Relaxed structures: P4/nmm BiOI(001) on F-43m InP(110)

3 cells of BiOI(001) on 2 of InP(110), with [100] along [1-10]; the film is strained by +4.2% and −1.8% in the plane and +1.0% along its normal. The learned potential PET-MAD placed the film on the substrate, for up to three pairs of terminations. DFT then relaxed up to 6 Å on each side of the interface, with the rest of the substrate held and the rest of the film rigid, and the same atoms of each slab alone.

The interface (12 Bi, 12 I, 22 In, 12 O and 22 P atoms), relaxed in r2SCAN+rVV10:
80
Lattice="4.162 0 0 0 11.772 0 0 0 53.76" pbc="T T F"
P 2.079 4.235 7.216
P 2.079 10.121 7.216
In 4.16 5.468 7.877
In 4.16 11.354 7.877
In 2.084 2.93 9.436
In 2.084 8.816 9.436
P 0.002 1.466 9.536
P 0.002 7.352 9.536
P 2.082 4.383 11.57
In 0.002 5.865 11.63
P 2.082 10.269 11.57
In 0.002 11.752 11.63
P 0 1.472 13.676
In 2.081 2.943 13.676
P 0 7.358 13.676
In 2.081 8.829 13.676
In 0 0 15.757
P 2.081 4.415 15.757
In 0 5.886 15.757
P 2.081 10.3 15.757
P 0 1.472 17.838
In 2.081 2.943 17.838
P 0 7.358 17.838
In 2.081 8.829 17.838
In 0 0 19.919
P 2.081 4.415 19.919
In 0 5.886 19.919
P 2.081 10.3 19.919
P 0 1.472 22
In 2.081 2.943 22
P 0 7.358 22
In 2.081 8.829 22
In 4.158 11.728 24.041
P 2.076 4.42 24.077
In 4.157 5.899 24.073
P 2.077 10.255 24.106
P 4.154 1.481 26.086
In 2.072 2.934 26.168
P 4.154 7.369 26.187
In 2.073 8.856 26.28
In 4.151 5.43 27.806
In 4.15 11.486 27.87
P 2.07 4.157 28.393
P 2.07 10.212 28.445
I 4.14 1.334 31.077
I 4.139 5.333 31.303
I 4.14 9.153 31.305
Bi 2.051 3.32 33.045
Bi 2.049 11.173 33.034
Bi 2.047 7.27 33.061
O 4.135 3.302 34.175
O 4.137 7.246 34.249
O 4.136 11.191 34.19
O 2.053 1.366 34.261
O 2.053 5.248 34.284
O 2.053 9.233 34.293
Bi 4.133 1.361 35.442
Bi 4.133 5.285 35.442
Bi 4.133 9.209 35.442
I 2.053 3.323 37.275
I 2.053 7.247 37.275
I 2.053 11.171 37.275
I 4.135 1.362 40.524
I 4.135 5.286 40.524
I 4.135 9.21 40.524
Bi 2.051 3.322 42.356
Bi 2.051 7.247 42.356
Bi 2.051 11.171 42.356
O 4.134 3.324 43.528
O 4.134 7.248 43.528
O 4.134 11.172 43.528
O 2.053 1.36 43.589
O 2.053 5.284 43.589
O 2.053 9.208 43.589
Bi 4.13 1.358 44.757
Bi 4.13 5.282 44.757
Bi 4.13 9.206 44.757
I 2.055 3.324 46.596
I 2.055 7.248 46.596
I 2.055 11.172 46.596

The strained slab of P4/nmm BiOI(001) alone (12 Bi, 12 I and 12 O atoms), relaxed in r2SCAN+rVV10:
36
Lattice="4.162 0 0 0 11.772 0 0 0 28.8" pbc="T T F"
I 4.141 1.367 6.702
I 4.142 5.29 6.704
I 4.142 9.216 6.705
Bi 2.038 3.324 8.54
Bi 2.036 7.247 8.542
Bi 2.039 11.172 8.542
O 4.136 3.324 9.711
O 4.135 7.249 9.71
O 4.135 11.172 9.71
O 2.05 1.366 9.772
O 2.05 5.288 9.771
O 2.05 9.212 9.771
Bi 4.129 1.363 10.944
Bi 4.129 5.287 10.944
Bi 4.129 9.211 10.944
I 2.05 3.326 12.777
I 2.05 7.25 12.777
I 2.05 11.174 12.777
I 4.131 1.365 16.026
I 4.131 5.289 16.026
I 4.131 9.213 16.026
Bi 2.047 3.325 17.858
Bi 2.047 7.249 17.858
Bi 2.047 11.173 17.858
O 4.13 3.327 19.03
O 4.13 7.251 19.03
O 4.13 11.175 19.03
O 2.05 1.363 19.091
O 2.05 5.287 19.091
O 2.05 9.211 19.091
Bi 4.126 1.361 20.259
Bi 4.126 5.285 20.259
Bi 4.126 9.209 20.259
I 2.051 3.327 22.098
I 2.051 7.251 22.098
I 2.051 11.175 22.098
